Relaxed structures from a DFT study of Ge on Mo's site in free-standing monolayer 2H-MoS2

They can include metastable forms and reference structures, such as a clean host or a free molecule. Learned potentials proposed many of the starting structures, and made any amorphous part.

A slab (GeMo35S72, charge -2), relaxed in rev-vdW-DF2:
108
Lattice="19.0201 0 0 -9.5101 16.4719 0 0 0 19" pbc="T T F"
S 3.172 1.832 7.948
S 6.345 1.824 7.936
S 9.511 1.827 7.933
S 12.675 1.824 7.937
S 15.849 1.831 7.95
S -1.592 4.632 7.917
S 1.592 4.63 7.917
S 4.753 4.583 7.936
S 7.925 4.575 7.934
S 11.097 4.575 7.935
S 14.268 4.583 7.937
S -3.168 7.339 7.927
S 0 7.343 7.931
S 3.168 7.339 7.926
S 6.337 7.322 7.933
S 9.51 7.322 7.934
S 12.683 7.322 7.933
S -4.738 10.059 7.927
S -1.579 10.07 7.927
S 1.579 10.07 7.927
S 4.739 10.059 7.926
S 7.917 10.064 7.936
S 11.103 10.064 7.936
S -6.296 12.778 7.916
S -3.151 12.8 7.93
S 0 12.804 7.927
S 3.151 12.8 7.931
S 6.296 12.778 7.917
S 9.51 12.809 7.947
S -4.704 15.535 7.916
S -1.57 15.546 7.927
S 1.57 15.546 7.927
S 4.703 15.535 7.917
S -0.001 1.904 7.982
S -7.86 15.519 7.979
S 7.86 15.52 7.98
Ge 0.002 -0.002 9.5
Mo 4.76 2.748 9.499
Mo 7.928 2.743 9.499
Mo 11.093 2.742 9.5
Mo 14.26 2.748 9.501
Mo -1.624 2.842 9.501
Mo 1.624 2.84 9.5
Mo -3.166 5.526 9.5
Mo 0 5.524 9.5
Mo 3.167 5.525 9.499
Mo 6.339 5.494 9.499
Mo 9.51 5.491 9.499
Mo 12.681 5.494 9.5
Mo -4.748 8.24 9.5
Mo 4.748 8.24 9.499
Mo 7.922 8.235 9.499
Mo 11.099 8.235 9.499
Mo -1.585 8.252 9.5
Mo 1.585 8.251 9.499
Mo -6.308 10.967 9.499
Mo -3.157 10.974 9.499
Mo 0 10.981 9.499
Mo 3.157 10.974 9.499
Mo 6.308 10.967 9.499
Mo 9.51 10.975 9.499
Mo -7.863 13.645 9.5
Mo 7.863 13.645 9.5
Mo -4.727 13.71 9.499
Mo -1.572 13.719 9.499
Mo 1.572 13.718 9.5
Mo 4.726 13.71 9.5
Mo -6.238 16.458 9.5
Mo -3.142 16.451 9.499
Mo 0 16.463 9.5
Mo 3.141 16.451 9.5
Mo 6.237 16.457 9.5
S 0 1.905 11.021
S -7.859 15.519 11.02
S 7.861 15.52 11.019
S 3.173 1.832 11.052
S 6.346 1.824 11.063
S 9.51 1.827 11.066
S 12.675 1.824 11.064
S 15.849 1.83 11.052
S -1.592 4.632 11.084
S 1.593 4.631 11.083
S 4.753 4.583 11.063
S 7.924 4.575 11.064
S 11.096 4.575 11.065
S 14.268 4.583 11.064
S -3.168 7.34 11.073
S 0 7.344 11.069
S 3.168 7.339 11.072
S 6.338 7.322 11.065
S 9.51 7.322 11.064
S 12.683 7.323 11.066
S -4.738 10.059 11.072
S -1.579 10.07 11.072
S 1.579 10.07 11.072
S 4.739 10.059 11.072
S 7.917 10.064 11.063
S 11.103 10.065 11.063
S -6.296 12.778 11.083
S -3.151 12.8 11.068
S 0 12.804 11.072
S 3.15 12.8 11.069
S 6.296 12.778 11.083
S 9.51 12.808 11.053
S -4.703 15.535 11.083
S -1.571 15.546 11.072
S 1.57 15.546 11.073
S 4.703 15.535 11.084
